Relaxed structures from a DFT study of F on O's site in a stack of amorphous Al2O3 between Ru(0001) electrodes

They can include metastable forms and reference structures, such as a clean host or a free molecule. Learned potentials proposed many of the starting structures, and made any amorphous part.

A periodic cell (Al56FO83Ru75), relaxed in r2SCAN:
215
Lattice="9.7515 0 0 0.3751 9.7442 0 0.039 -0.5959 27.3026" pbc="T T T"
Ru 3.361 0.394 0.028
Ru 8.596 1.683 0.019
Ru 1.465 2.343 0.04
Ru 4.037 2.941 0.025
Ru 9.374 4.253 0.013
Ru 2.163 4.984 0.039
Ru 4.794 5.546 0.002
Ru 0.356 6.83 0.031
Ru 2.972 7.541 0.014
Ru 5.559 8.177 0.037
Ru 5.978 1.02 0.061
Ru 6.34 5.151 2.034
Ru 7.468 0.591 2.08
Ru 0.33 1.235 2.066
Ru 2.959 1.904 2.118
Ru 5.576 2.565 2.084
Ru 8.202 3.192 2.051
Ru 1.056 3.833 2.131
Ru 3.7 4.481 2.1
Ru 8.964 5.793 2.081
Ru 1.831 6.455 2.081
Ru 4.448 7.077 2.08
Ru 7.093 7.743 2.055
Ru 9.715 8.388 2.059
Ru 2.578 9.051 2.058
Ru 5.205 9.688 2.081
Ru 3.324 0.381 4.22
Ru 5.963 1.042 4.223
Ru 8.588 1.685 4.217
Ru 1.463 2.319 4.249
Ru 4.088 2.982 4.227
Ru 6.71 3.634 4.209
Ru 9.32 4.28 4.23
Ru 2.209 4.927 4.228
Ru 4.843 5.58 4.212
Ru 7.452 6.229 4.222
Ru 0.313 6.883 4.22
Ru 2.959 7.548 4.205
Ru 5.585 8.176 4.213
Ru 8.219 8.831 4.215
Ru 1.083 9.474 4.229
Ru 4.821 -0.052 6.324
Ru 6.328 5.135 6.346
Ru 1.813 6.458 6.335
Ru 7.449 0.61 6.361
Ru 0.318 1.246 6.39
Ru 2.955 1.89 6.399
Ru 5.602 2.545 6.352
Ru 8.21 3.196 6.391
Ru 1.06 3.843 6.387
Ru 3.705 4.502 6.362
Ru 8.96 5.79 6.362
Ru 4.453 7.083 6.367
Ru 7.071 7.731 6.389
Ru 9.706 8.386 6.374
Ru 2.571 9.052 6.386
Ru 3.331 0.364 8.449
Ru 5.898 0.993 8.411
Ru 4.08 3.008 8.404
Ru 6.674 3.624 8.423
Ru 2.224 4.958 8.42
Ru 4.826 5.608 8.412
Ru 7.463 6.229 8.429
Ru 0.322 6.872 8.449
Ru 2.914 7.487 8.408
Ru 5.549 8.187 8.44
Ru 8.229 8.803 8.407
Ru 1.109 9.458 8.421
Ru 8.594 1.625 8.456
Ru 1.467 2.318 8.455
Ru 9.355 4.305 8.461
O 4.777 -0.03 9.97
O 6.286 3.379 10.33
O 8.671 1.101 10.527
Al 2.75 3.999 10.645
Al 7.837 7.212 10.772
O 1.594 2.537 11.089
Al 9.559 2.49 11.086
O 8.923 4.176 11.15
Al 7.108 4.422 11.406
O 7.276 8.777 11.396
Al 5.273 -0.04 11.673
O 6.618 6.124 11.659
O 1.908 5.079 11.915
Al 7.886 0.458 11.977
O 4.033 3.661 11.958
O 9.117 6.78 12.133
Al 9.939 5.225 12.167
O 6.349 1.214 12.413
O 3.967 1.12 12.527
Al 2.369 1.854 12.496
O 9.165 1.994 12.818
Al 5.335 2.648 12.845
O 4.931 8.486 12.787
O 6.883 3.664 13.004
Al 5.731 6.898 12.988
O 1.65 0.411 13.233
Al 3.116 4.661 13.202
O 9.047 9.246 13.284
O 4.341 5.97 13.475
Al 3.311 -0.259 13.697
Al 8.773 7.58 13.702
O 2.393 3.002 13.817
O 9.539 4.512 13.779
Al 9.749 0.671 14.031
Al 8.275 3.182 14.107
O 7.072 7.25 14.218
O 4.891 3.176 14.624
O 2.374 5.339 14.698
O 9.983 7.006 14.908
O 3.289 8.207 14.947
O 8.529 1.622 15.128
Al 0.687 5.254 15.104
O 3.69 0.767 15.221
Al 3.677 6.45 15.178
Al 3.281 2.502 15.254
O 0.555 -0.164 15.55
O 7.564 4.077 15.59
Al 5.808 4.248 15.775
O 5.328 5.987 15.798
Al 6.684 7.358 16.001
Al 1.213 7.902 16.116
O 1.837 2.279 16.417
Al 3.83 9.227 16.391
Al 7.689 0.736 16.509
O 7.929 8.684 16.457
F 3.581 3.812 16.603
O 0.274 4.768 16.674
O 2.605 6.819 16.753
Al 0.827 0.951 16.872
O 5.293 8.371 16.867
O 6.201 1.448 16.977
Al 8.362 4.661 17.108
O 7.601 6.331 17.297
O 2.102 -0.183 17.597
O 5.937 4.024 17.577
O 0.453 7.994 17.728
O 9.046 1.166 17.768
Al 2.431 3.113 17.865
Al 8.512 7.675 18.141
Al 5.614 2.382 18.293
Al 2.972 6.258 18.359
O 3.793 2.01 18.534
Al 5.577 7.95 18.546
O 4.727 6.387 18.613
O 8.491 3.969 18.781
O 2.512 4.653 18.861
O 1.08 2.63 19.021
Al 5.697 5.006 19.029
O 7.185 8.53 19.026
Al 1.515 8.753 18.982
Al 9.006 2.221 19.277
O 6.859 1.633 19.611
O 2.555 7.452 19.561
O 4.883 9.028 19.719
O 9.008 6.785 19.772
O 5.211 3.589 19.904
Al 3.449 1.472 20.2
Al 1.609 3.875 20.187
O 6.702 5.793 20.208
O 10.044 9.131 20.166
Al 6.197 0.008 20.255
Al 8.468 5.133 20.262
O 2.243 0.196 20.457
Al 3.559 8.278 20.798
Al 6.304 2.788 20.95
O 9.411 1.782 21.075
O 2.747 2.897 21.111
Al 8.907 8.038 21.108
O 4.926 1.143 21.212
O 7.812 3.738 21.175
O 0.491 4.766 21.185
O 7.255 -0.464 21.59
Al 0.726 0.35 21.575
O 4.85 7.325 21.721
Al 6.275 6.256 21.878
O 7.976 6.741 22.272
O 2.557 8.11 22.278
Al 8.445 2.583 22.409
O 6.53 2.364 22.64
O 9.878 8.786 22.596
Al 2.668 2.729 22.862
Al 5.085 0.972 23.041
O 1.662 1.286 22.994
Al 0.587 4.79 22.983
O 5.905 5.043 23.077
Al 4.124 7.76 23.344
Al 7.953 -0.175 23.379
O 4.234 2.452 23.544
O 3.801 -0.198 23.623
O 9.108 3.751 23.593
O 2.151 4.238 23.56
Al 1.459 7.759 23.648
O 8.688 1.373 23.74
O 0.396 6.342 23.743
Al 5.664 3.485 23.914
O 6.295 0.215 23.988
Al 8.445 6.675 24.017
O 5.672 7.435 24.202
O 2.986 6.749 24.286
Al 2.312 0.41 24.43
O 8.261 8.279 24.67
O 1.556 8.945 24.941
Al 8.557 2.664 25.044
Al 2.89 5.133 25.03
Al 5.879 5.869 24.957
O 4.633 4.604 25.095
O 7.606 5.666 25.123
O 6.807 3.016 25.162
Al 6.514 8.702 25.201
O 2.849 1.34 25.803
Ru 1.135 8.854 27.227
Ru 6.737 3.012 27.277
Ru 7.547 5.659 27.284
Ru 8.276 8.267 27.287

A periodic cell (Al56FO83Ru75), relaxed in r2SCAN:
215
Lattice="9.7515 0 0 0.3751 9.7442 0 0.039 -0.5959 27.3026" pbc="T T T"
Ru 3.364 0.379 0.026
Ru 6.001 1.016 0.047
Ru 8.609 1.671 0.015
Ru 1.47 2.332 0.035
Ru 4.045 2.932 0.012
Ru 9.384 4.236 0.004
Ru 2.18 4.972 0.015
Ru 4.781 5.496 0.024
Ru 0.371 6.815 0.012
Ru 5.584 8.196 0.004
Ru 8.215 3.179 2.044
Ru 6.358 5.139 2.031
Ru 7.117 7.731 2.037
Ru 9.723 8.38 2.033
Ru 2.593 9.035 2.047
Ru 7.475 0.575 2.068
Ru 0.343 1.223 2.058
Ru 2.968 1.89 2.111
Ru 5.59 2.553 2.069
Ru 1.069 3.827 2.12
Ru 3.705 4.463 2.093
Ru 8.982 5.781 2.068
Ru 1.844 6.447 2.063
Ru 4.456 7.068 2.066
Ru 5.218 9.695 2.091
Ru 3.336 0.371 4.214
Ru 5.977 1.033 4.218
Ru 8.599 1.673 4.205
Ru 1.473 2.313 4.24
Ru 4.1 2.973 4.218
Ru 6.722 3.627 4.198
Ru 9.335 4.271 4.22
Ru 2.221 4.919 4.222
Ru 4.855 5.572 4.203
Ru 7.465 6.224 4.212
Ru 0.327 6.877 4.206
Ru 2.973 7.538 4.191
Ru 5.6 8.168 4.194
Ru 8.231 8.819 4.199
Ru 1.095 9.463 4.218
Ru 4.833 -0.061 6.315
Ru 5.616 2.538 6.345
Ru 6.343 5.128 6.333
Ru 1.825 6.451 6.327
Ru 7.464 0.601 6.352
Ru 0.331 1.238 6.38
Ru 2.965 1.884 6.395
Ru 8.226 3.187 6.378
Ru 1.073 3.837 6.381
Ru 3.716 4.494 6.354
Ru 8.972 5.782 6.354
Ru 4.467 7.078 6.359
Ru 7.083 7.723 6.38
Ru 9.718 8.379 6.365
Ru 2.582 9.042 6.374
Ru 3.338 0.356 8.439
Ru 5.91 0.984 8.401
Ru 8.598 1.617 8.444
Ru 4.095 3.002 8.397
Ru 6.688 3.624 8.403
Ru 2.239 4.948 8.415
Ru 4.842 5.601 8.401
Ru 7.477 6.232 8.421
Ru 0.337 6.865 8.437
Ru 2.926 7.479 8.399
Ru 5.563 8.184 8.429
Ru 8.238 8.796 8.399
Ru 1.125 9.453 8.411
Ru 1.481 2.31 8.45
Ru 9.364 4.302 8.453
O 4.777 -0.04 9.95
O 6.265 3.425 10.294
O 8.65 1.128 10.51
Al 2.727 4.004 10.661
Al 7.817 7.213 10.795
O 1.577 2.529 11.071
Al 9.542 2.499 11.107
O 8.911 4.187 11.139
Al 7.091 4.43 11.409
O 7.27 8.795 11.367
Al 5.253 -0.044 11.669
O 6.591 6.13 11.661
O 4.016 3.662 11.948
O 1.883 5.071 11.922
Al 7.873 0.475 11.975
O 9.092 6.784 12.142
Al 9.916 5.228 12.189
O 6.324 1.221 12.387
O 3.939 1.101 12.497
Al 2.343 1.831 12.488
O 9.141 1.988 12.809
Al 5.312 2.648 12.847
O 4.917 8.475 12.778
O 6.866 3.655 12.983
Al 5.702 6.882 13.013
O 1.619 0.392 13.215
Al 3.091 4.645 13.22
O 9.017 9.249 13.282
O 4.301 5.965 13.479
Al 3.282 -0.279 13.691
Al 8.751 7.586 13.723
O 2.376 2.98 13.805
O 9.514 4.514 13.787
Al 9.722 0.671 14.041
Al 8.239 3.193 14.128
O 7.049 7.245 14.228
O 4.866 3.173 14.595
O 2.342 5.31 14.72
O 9.973 7.021 14.914
O 3.256 8.195 14.946
O 8.499 1.629 15.114
Al 0.648 5.261 15.133
O 3.673 0.753 15.194
Al 3.639 6.437 15.202
Al 3.275 2.49 15.252
O 0.542 -0.138 15.555
O 7.514 4.087 15.573
Al 5.758 4.215 15.813
O 5.291 5.969 15.804
Al 6.651 7.351 16.018
Al 1.193 7.925 16.137
O 1.865 2.295 16.428
Al 3.807 9.23 16.386
Al 7.66 0.761 16.522
O 7.887 8.701 16.478
F 3.656 3.784 16.61
O 9.935 4.778 16.681
O 2.576 6.813 16.769
O 5.272 8.374 16.842
Al 0.818 0.986 16.887
O 6.19 1.535 16.956
Al 8.276 4.646 17.137
O 7.557 6.348 17.322
O 2.077 -0.185 17.583
O 6.013 4.059 17.607
O 9.03 1.172 17.749
O 0.413 8.016 17.736
Al 2.486 3.07 17.905
Al 8.469 7.701 18.153
Al 5.724 2.398 18.401
Al 2.961 6.255 18.382
Al 5.54 8.019 18.542
O 3.854 2.02 18.565
O 4.724 6.426 18.638
O 8.476 3.975 18.821
O 2.541 4.63 18.867
O 1.074 2.601 19.009
Al 5.712 5.049 19.029
Al 1.479 8.772 18.989
O 7.142 8.525 19.087
Al 8.868 2.17 19.308
O 6.979 1.593 19.549
O 2.508 7.455 19.563
O 4.782 9.136 19.607
O 8.988 6.801 19.78
O 5.306 3.579 19.91
Al 3.506 1.38 20.191
Al 1.626 3.814 20.185
O 10.01 9.121 20.191
Al 6.235 0.115 20.301
Al 8.526 5.155 20.262
O 6.692 5.744 20.297
O 2.181 0.201 20.415
Al 3.526 8.338 20.744
O 9.417 1.76 21.097
O 2.79 2.846 21.106
Al 8.885 8.034 21.121
O 0.58 4.789 21.188
O 4.855 0.957 21.3
O 7.966 3.833 21.283
Al 6.242 3.627 21.353
Al 0.726 0.333 21.581
O 4.804 7.4 21.63
O 7.629 9.264 21.637
Al 6.225 6.385 21.957
O 7.966 6.727 22.307
O 2.546 8.193 22.284
Al 8.424 2.517 22.398
O 6.524 2.393 22.619
O 5.704 4.792 22.598
O 9.87 8.751 22.629
Al 2.705 2.703 22.853
O 1.702 1.254 23.012
Al 0.593 4.757 22.979
Al 5.126 1.004 23.051
Al 4.1 7.77 23.276
Al 7.955 -0.219 23.404
O 4.247 2.451 23.621
O 9.137 3.693 23.615
O 2.168 4.212 23.564
Al 1.434 7.753 23.643
O 3.866 -0.247 23.759
O 8.685 1.329 23.757
O 0.384 6.306 23.78
O 5.739 7.278 23.938
O 6.314 0.222 24.019
Al 5.653 3.551 23.967
Al 8.416 6.618 24.042
O 2.981 6.758 24.244
Al 2.334 0.375 24.442
O 8.216 8.226 24.715
Al 8.557 2.635 25.023
O 4.715 4.749 25
Al 2.924 5.138 24.975
O 1.55 8.926 24.966
O 7.477 5.589 25.062
Al 6.415 8.65 25.118
O 6.803 2.976 25.174
Al 5.813 6.125 25.303
O 2.854 1.308 25.833
Ru 8.282 8.254 27.248
Ru 1.154 8.844 27.212
Ru 6.748 3.002 27.269
Ru 7.579 5.622 27.274
Ru 3.024 6.928 27.298

A periodic cell (Al56FO83Ru75), relaxed in r2SCAN:
215
Lattice="9.7515 0 0 0.3751 9.7442 0 0.039 -0.5959 27.3026" pbc="T T T"
Ru 3.38 0.327 0.021
Ru 6.015 0.956 0.044
Ru 8.613 1.614 0.013
Ru 1.49 2.277 0.034
Ru 4.057 2.878 0.018
Ru 2.185 4.899 0.029
Ru 4.79 5.423 0.028
Ru 0.374 6.757 0.008
Ru 5.599 8.138 0.005
Ru 8.224 3.127 2.04
Ru 6.369 5.082 2.03
Ru 7.123 7.678 2.038
Ru 9.735 8.324 2.03
Ru 2.606 8.977 2.031
Ru 7.486 0.524 2.068
Ru 0.355 1.168 2.053
Ru 2.979 1.832 2.113
Ru 5.603 2.498 2.069
Ru 1.08 3.77 2.126
Ru 3.714 4.409 2.102
Ru 8.995 5.726 2.065
Ru 1.855 6.394 2.055
Ru 4.468 7.013 2.053
Ru 5.229 9.638 2.09
Ru 3.347 0.32 4.216
Ru 5.988 0.982 4.222
Ru 8.611 1.623 4.207
Ru 1.486 2.259 4.241
Ru 4.112 2.919 4.222
Ru 6.735 3.575 4.199
Ru 9.343 4.223 4.22
Ru 2.231 4.873 4.225
Ru 4.867 5.527 4.203
Ru 7.478 6.176 4.212
Ru 0.342 6.824 4.205
Ru 2.989 7.488 4.187
Ru 5.609 8.117 4.199
Ru 8.242 8.771 4.202
Ru 1.111 9.413 4.219
Ru 4.846 -0.106 6.326
Ru 6.361 5.085 6.338
Ru 8.983 5.739 6.35
Ru 1.841 6.408 6.327
Ru 7.478 0.558 6.36
Ru 0.344 1.193 6.387
Ru 2.977 1.838 6.405
Ru 5.629 2.488 6.351
Ru 8.242 3.14 6.38
Ru 1.085 3.791 6.381
Ru 3.732 4.447 6.351
Ru 4.48 7.035 6.369
Ru 7.094 7.681 6.386
Ru 9.732 8.335 6.362
Ru 2.6 8.997 6.379
Ru 5.92 0.935 8.417
Ru 4.115 2.959 8.401
Ru 6.698 3.59 8.398
Ru 2.25 4.904 8.409
Ru 4.865 5.554 8.405
Ru 7.492 6.203 8.433
Ru 0.356 6.826 8.433
Ru 2.941 7.442 8.404
Ru 8.258 8.755 8.402
Ru 1.132 9.409 8.414
Ru 3.361 0.312 8.455
Ru 8.614 1.58 8.461
Ru 1.49 2.275 8.454
Ru 9.38 4.265 8.454
Ru 5.576 8.155 8.451
O 4.785 -0.048 10.018
O 6.191 3.52 10.281
O 8.657 1.185 10.541
Al 2.689 4.084 10.682
Al 7.796 7.315 10.806
O 1.582 2.593 11.101
Al 9.547 2.571 11.111
O 8.902 4.268 11.119
Al 7.067 4.531 11.358
O 7.278 8.863 11.481
O 6.572 6.228 11.669
Al 5.244 0.019 11.763
Al 7.894 0.566 12.031
O 3.965 3.717 11.951
O 1.867 5.156 11.958
O 9.1 6.896 12.131
Al 9.896 5.329 12.158
O 6.339 1.308 12.415
Al 2.385 1.937 12.527
O 3.962 1.183 12.583
O 9.139 2.11 12.815
Al 5.299 2.723 12.821
O 6.847 3.755 12.925
O 4.938 8.583 12.954
Al 5.701 6.964 13.053
O 1.641 0.555 13.321
Al 3.084 4.717 13.253
O 9.075 9.386 13.365
O 4.292 6.032 13.499
Al 8.775 7.709 13.711
O 9.485 4.652 13.777
Al 3.241 -0.198 13.891
O 2.354 3.078 13.852
Al 9.781 0.844 14.12
Al 8.203 3.318 14.068
O 7.089 7.332 14.231
O 4.857 3.259 14.525
O 2.342 5.346 14.805
O 2.92 8.194 14.794
O 9.977 7.155 14.932
O 8.507 1.8 15.094
Al 0.623 5.429 15.076
Al 3.6 6.596 15.205
Al 3.238 2.671 15.333
O 3.733 0.908 15.379
O 7.439 4.24 15.483
O 0.612 0.112 15.726
Al 5.643 4.344 15.758
O 5.279 6.127 15.803
Al 6.671 7.467 15.992
Al 1.407 8.12 15.995
Al 7.869 0.83 16.459
O 1.788 2.557 16.498
O 7.948 8.81 16.465
F 3.924 3.831 16.579
O 9.857 4.786 16.636
Al 4.746 0.542 16.773
O 6.258 1.494 16.823
O 2.58 6.905 16.775
O 5.387 8.535 16.841
Al 8.051 4.727 17.11
Al 0.946 1.127 17.152
O 7.544 6.472 17.296
Al 1.253 3.833 17.578
O 6.187 4.084 17.557
O 9.008 1.365 17.746
O 0.446 8.101 17.653
Al 8.478 7.826 18.111
O 1.926 0.279 18.318
O 4.347 1.404 18.331
Al 5.839 2.423 18.4
Al 2.915 6.341 18.361
Al 5.465 7.96 18.528
O 4.678 6.349 18.558
O 2.286 4.753 18.692
O 8.438 4.145 18.769
O 0.806 2.843 18.989
Al 5.711 5.041 18.989
O 7.028 8.63 19.068
Al 1.354 8.714 19.051
Al 8.835 2.311 19.365
O 7.082 1.676 19.506
O 4.352 8.773 19.497
O 2.27 7.312 19.643
Al 3.414 0.725 19.732
O 5.262 3.542 19.784
O 8.927 6.887 19.752
Al 1.667 3.864 20.154
O 9.934 9.175 20.231
Al 6.45 0.202 20.312
Al 8.505 5.224 20.27
O 6.645 5.754 20.273
O 2.221 0.005 20.866
Al 3.34 8.062 20.873
O 4.898 0.751 21.041
O 2.75 2.834 20.988
O 9.402 1.789 21.113
O 7.924 3.797 21.173
O 0.549 4.827 21.159
Al 8.93 8.015 21.178
Al 6.188 3.56 21.268
Al 0.662 0.393 21.657
O 4.774 7.308 21.677
O 7.695 9.255 21.66
Al 6.2 6.325 21.965
O 7.969 6.663 22.292
Al 8.378 2.526 22.378
O 2.477 7.625 22.394
O 6.495 2.296 22.487
O 5.689 4.698 22.548
Al 2.676 2.67 22.71
O 9.904 8.737 22.679
Al 5.02 0.826 22.849
Al 0.601 4.751 22.951
O 1.601 1.312 23.081
Al 7.919 -0.224 23.424
Al 4.039 7.598 23.357
O 4.216 2.317 23.46
O 2.189 4.195 23.501
O 3.725 -0.356 23.601
O 9.099 3.706 23.561
O 8.624 1.334 23.753
Al 1.389 7.685 23.773
O 6.202 0.13 23.928
Al 5.604 3.409 23.897
O 0.355 6.245 23.861
Al 8.388 6.565 24.049
O 5.719 7.179 23.957
Al 2.313 0.386 24.424
O 2.998 6.737 24.604
O 8.182 8.192 24.688
Al 8.54 2.661 25.002
O 4.701 4.628 24.951
Al 2.912 4.998 25.003
O 1.532 8.943 24.997
O 6.774 2.915 25.118
O 7.475 5.531 25.073
Al 6.392 8.593 25.105
Al 5.795 6.008 25.309
O 2.911 1.242 25.832
Ru 6.752 2.945 27.249
Ru 3.036 6.876 27.247
Ru 1.16 8.801 27.219
Ru 9.426 3.576 27.297
Ru 7.587 5.567 27.276
Ru 8.286 8.198 27.254

A periodic cell (Al56FO83Ru75), relaxed in r2SCAN:
215
Lattice="9.7515 0 0 0.3751 9.7442 0 0.039 -0.5959 27.3026" pbc="T T T"
Ru 3.38 0.322 0.019
Ru 6.014 0.951 0.044
Ru 8.612 1.61 0.01
Ru 1.49 2.273 0.032
Ru 4.056 2.874 0.017
Ru 2.185 4.895 0.021
Ru 4.789 5.42 0.026
Ru 0.372 6.752 0.007
Ru 5.598 8.132 0.009
Ru 8.223 3.122 2.037
Ru 6.368 5.077 2.028
Ru 7.122 7.673 2.038
Ru 9.735 8.32 2.029
Ru 2.606 8.972 2.028
Ru 7.485 0.52 2.067
Ru 0.353 1.164 2.051
Ru 2.978 1.828 2.112
Ru 5.602 2.495 2.068
Ru 1.079 3.767 2.123
Ru 3.712 4.405 2.101
Ru 8.994 5.722 2.063
Ru 1.855 6.39 2.053
Ru 4.466 7.008 2.052
Ru 5.228 9.634 2.09
Ru 3.345 0.316 4.215
Ru 5.988 0.979 4.222
Ru 8.609 1.62 4.208
Ru 1.484 2.255 4.24
Ru 4.112 2.916 4.221
Ru 6.733 3.572 4.199
Ru 9.342 4.218 4.219
Ru 2.23 4.87 4.223
Ru 4.867 5.523 4.203
Ru 7.476 6.171 4.211
Ru 0.342 6.821 4.204
Ru 2.987 7.484 4.187
Ru 5.608 8.114 4.2
Ru 8.241 8.768 4.202
Ru 1.11 9.41 4.218
Ru 4.845 -0.108 6.326
Ru 6.358 5.08 6.34
Ru 8.981 5.737 6.348
Ru 1.839 6.405 6.328
Ru 7.476 0.555 6.361
Ru 0.341 1.19 6.387
Ru 2.976 1.834 6.4
Ru 5.629 2.486 6.353
Ru 8.238 3.137 6.383
Ru 1.083 3.788 6.378
Ru 3.73 4.444 6.351
Ru 4.479 7.033 6.368
Ru 7.093 7.678 6.388
Ru 9.73 8.333 6.361
Ru 2.598 8.994 6.379
Ru 5.918 0.933 8.418
Ru 1.488 2.274 8.45
Ru 4.106 2.957 8.399
Ru 6.699 3.587 8.409
Ru 2.249 4.902 8.407
Ru 4.86 5.55 8.406
Ru 7.487 6.201 8.43
Ru 0.352 6.823 8.435
Ru 2.94 7.439 8.405
Ru 8.257 8.751 8.404
Ru 1.13 9.406 8.414
Ru 3.361 0.311 8.456
Ru 8.615 1.579 8.468
Ru 9.382 4.259 8.451
Ru 5.575 8.154 8.452
O 4.783 -0.022 10.032
O 6.263 3.513 10.303
O 8.662 1.192 10.558
Al 2.74 4.055 10.673
Al 7.818 7.327 10.807
O 1.604 2.591 11.118
Al 9.565 2.575 11.117
O 8.906 4.265 11.152
Al 7.078 4.521 11.421
O 7.276 8.868 11.495
O 6.606 6.23 11.677
Al 5.25 0.047 11.772
O 1.896 5.161 11.907
Al 7.897 0.571 12.042
O 4.025 3.744 11.973
Al 9.928 5.335 12.149
O 9.126 6.902 12.133
O 6.349 1.323 12.452
O 3.975 1.22 12.624
Al 2.383 1.948 12.556
O 9.165 2.116 12.835
Al 5.294 2.723 12.909
O 6.843 3.768 13.014
Al 5.732 7.001 13.041
O 4.941 8.607 12.955
Al 3.108 4.772 13.216
O 1.655 0.572 13.364
O 9.09 9.385 13.358
O 4.35 6.046 13.498
Al 8.791 7.71 13.713
O 2.39 3.13 13.84
O 9.514 4.653 13.773
Al 3.255 -0.189 13.918
Al 9.783 0.825 14.148
Al 8.26 3.302 14.083
O 7.104 7.347 14.234
O 4.858 3.283 14.678
O 2.341 5.453 14.691
O 2.944 8.207 14.825
O 9.964 7.152 14.95
O 8.49 1.777 15.102
Al 0.662 5.443 15.056
Al 3.629 6.606 15.204
Al 3.191 2.659 15.339
O 3.749 0.912 15.377
O 7.563 4.247 15.554
O 0.558 0.053 15.735
Al 5.786 4.402 15.735
O 5.319 6.139 15.801
Al 6.692 7.476 16.003
Al 1.413 8.091 16.015
O 1.688 2.417 16.387
Al 7.846 0.807 16.466
O 7.95 8.79 16.48
F 3.372 3.988 16.599
O 0.293 4.792 16.656
Al 4.724 0.536 16.79
O 6.246 1.453 16.848
O 2.595 6.871 16.778
O 5.389 8.533 16.853
Al 8.284 4.788 17.096
Al 0.885 1.078 17.162
O 7.603 6.451 17.282
Al 1.565 3.8 17.481
O 5.924 4.028 17.496
O 0.459 8.074 17.672
O 8.968 1.307 17.767
Al 8.487 7.831 18.126
O 1.899 0.277 18.328
O 4.294 1.434 18.323
Al 5.804 2.421 18.397
Al 2.933 6.342 18.382
Al 5.458 7.984 18.549
O 4.696 6.377 18.569
O 8.343 4.128 18.735
O 2.363 4.753 18.778
O 0.809 2.887 18.878
Al 5.694 5.022 18.954
O 7.033 8.627 19.08
Al 1.357 8.708 19.071
Al 8.835 2.313 19.318
O 7.066 1.685 19.51
O 4.352 8.818 19.508
O 2.284 7.32 19.654
Al 3.392 0.778 19.772
O 5.26 3.54 19.799
O 8.927 6.874 19.753
Al 1.643 3.827 20.127
O 6.638 5.746 20.247
O 9.917 9.165 20.234
Al 6.449 0.211 20.318
Al 8.482 5.216 20.252
O 2.204 -0.005 20.875
O 2.716 2.736 20.934
Al 3.35 8.074 20.878
O 4.898 0.765 21.055
O 9.422 1.806 21.075
O 0.543 4.798 21.141
O 7.925 3.799 21.165
Al 8.92 8.007 21.181
Al 6.193 3.552 21.265
Al 0.647 0.391 21.653
O 4.787 7.321 21.68
O 7.692 9.258 21.666
Al 6.198 6.314 21.933
O 7.958 6.662 22.283
Al 8.39 2.525 22.358
O 2.486 7.618 22.398
O 6.508 2.299 22.492
O 5.693 4.699 22.54
Al 2.676 2.649 22.677
O 9.901 8.728 22.677
Al 5.022 0.822 22.858
Al 0.603 4.744 22.93
O 1.593 1.308 23.08
Al 7.919 -0.228 23.425
O 4.217 2.321 23.44
Al 4.042 7.595 23.363
O 2.2 4.187 23.46
O 3.724 -0.355 23.603
O 9.104 3.7 23.551
O 8.634 1.33 23.732
O 0.353 6.236 23.842
Al 1.389 7.676 23.769
O 6.206 0.133 23.94
Al 5.611 3.407 23.888
Al 8.384 6.557 24.039
O 5.712 7.186 23.979
Al 2.307 0.383 24.422
O 2.995 6.726 24.606
O 8.183 8.184 24.683
O 4.702 4.62 24.943
Al 8.543 2.654 24.989
Al 2.911 4.981 24.984
O 1.53 8.935 24.995
O 6.777 2.908 25.115
O 7.475 5.524 25.068
Al 6.395 8.587 25.108
Al 5.795 5.998 25.309
O 2.91 1.237 25.83
Ru 6.752 2.941 27.246
Ru 3.036 6.869 27.243
Ru 1.16 8.795 27.216
Ru 9.425 3.571 27.293
Ru 7.586 5.562 27.274
Ru 8.286 8.193 27.254
